Relaxed crystal structures

Sc2Mg3Ru (P4/mmm), relaxed in r2SCAN:
{"group": "P4/mmm", "cell": {"a": 3.235, "c": 12.017}, "sites": [["Sc", "2g", 0, 0, 0.3731], ["Mg", "1a", 0, 0, 0], ["Mg", "2h", 0.5, 0.5, 0.1757], ["Ru", "1d", 0.5, 0.5, 0.5]]}

ScMgZr2 (Fm-3m), relaxed in r2SCAN:
{"group": "Fm-3m", "cell": {"a": 7.134}, "sites": [["Sc", "4a", 0, 0, 0], ["Mg", "4b", 0.5, 0.5, 0.5], ["Zr", "8c", 0.25, 0.25, 0.25]]}

Sc2MgRe (Fm-3m), relaxed in r2SCAN:
{"group": "Fm-3m", "cell": {"a": 6.708}, "sites": [["Re", "4a", 0, 0, 0], ["Mg", "4b", 0.5, 0.5, 0.5], ["Sc", "8c", 0.25, 0.25, 0.25]]}

ScMgRu2 (Fm-3m), relaxed in r2SCAN:
{"group": "Fm-3m", "cell": {"a": 6.296}, "sites": [["Sc", "4a", 0, 0, 0], ["Mg", "4b", 0.5, 0.5, 0.5], ["Ru", "8c", 0.25, 0.25, 0.25]]}

ScMg2Zr2 (I4/mmm), relaxed in r2SCAN:
{"group": "I4/mmm", "cell": {"a": 3.125, "c": 23.831}, "sites": [["Sc", "2a", 0, 0, 0], ["Mg", "4e", 0, 0, 0.4005], ["Zr", "4e", 0, 0, 0.2036]]}

Sc2MgRe (P4/mmm), relaxed in r2SCAN:
{"group": "P4/mmm", "cell": {"a": 3.307, "c": 7.554}, "sites": [["Sc", "2g", 0, 0, 0.3001], ["Mg", "1c", 0.5, 0.5, 0], ["Re", "1d", 0.5, 0.5, 0.5]]}

ScMgAuZn (F-43m), relaxed in r2SCAN:
{"group": "F-43m", "cell": {"a": 6.588}, "sites": [["Sc", "4a", 0, 0, 0], ["Mg", "4b", 0.5, 0.5, 0.5], ["Zn", "4c", 0.25, 0.25, 0.25], ["Au", "4d", 0.75, 0.75, 0.75]]}

MgScTe2 (P-3m1), relaxed in r2SCAN:
{"group": "P-3m1", "cell": {"a": 4.18, "c": 6.871}, "sites": [["Sc", "1a", 0, 0, 0], ["Mg", "1b", 0, 0, 0.5], ["Te", "2d", "1/3", "2/3", 0.2532]]}

YScMg2 (Fm-3m), relaxed in r2SCAN:
{"group": "Fm-3m", "cell": {"a": 7.412}, "sites": [["Sc", "4a", 0, 0, 0], ["Y", "4b", 0.5, 0.5, 0.5], ["Mg", "8c", 0.25, 0.25, 0.25]]}

ScMgZr2 (P4/mmm), relaxed in r2SCAN:
{"group": "P4/mmm", "cell": {"a": 3.171, "c": 9.164}, "sites": [["Zr", "2g", 0, 0, 0.2506], ["Mg", "1c", 0.5, 0.5, 0], ["Sc", "1d", 0.5, 0.5, 0.5]]}

ScMgZr2 (P4mm), relaxed in r2SCAN:
{"group": "P4mm", "cell": {"a": 3.219, "c": 9.008}, "sites": [["Mg", "1a", 0, 0, 0], ["Zr", "1b", 0.5, 0.5, 0.2524], ["Zr", "1a", 0, 0, 0.4998], ["Sc", "1b", 0.5, 0.5, 0.7455]]}

ScMgZr2 (P3m1), relaxed in r2SCAN:
{"group": "P3m1", "cell": {"a": 3.229, "c": 10.544}, "sites": [["Mg", "1a", 0, 0, 0], ["Zr", "1b", "1/3", "2/3", 0.2557], ["Zr", "1a", 0, 0, 0.4938], ["Sc", "1b", "1/3", "2/3", 0.7401]]}

ScMgZr (P4mm), relaxed in r2SCAN:
{"group": "P4mm", "cell": {"a": 3.232, "c": 13.411}, "sites": [["Mg", "1a", 0, 0, 0], ["Zr", "1b", 0.5, 0.5, 0.1694], ["Zr", "1a", 0, 0, 0.3344], ["Sc", "1b", 0.5, 0.5, 0.4979], ["Mg", "1a", 0, 0, 0.6689], ["Sc", "1b", 0.5, 0.5, 0.8349]]}
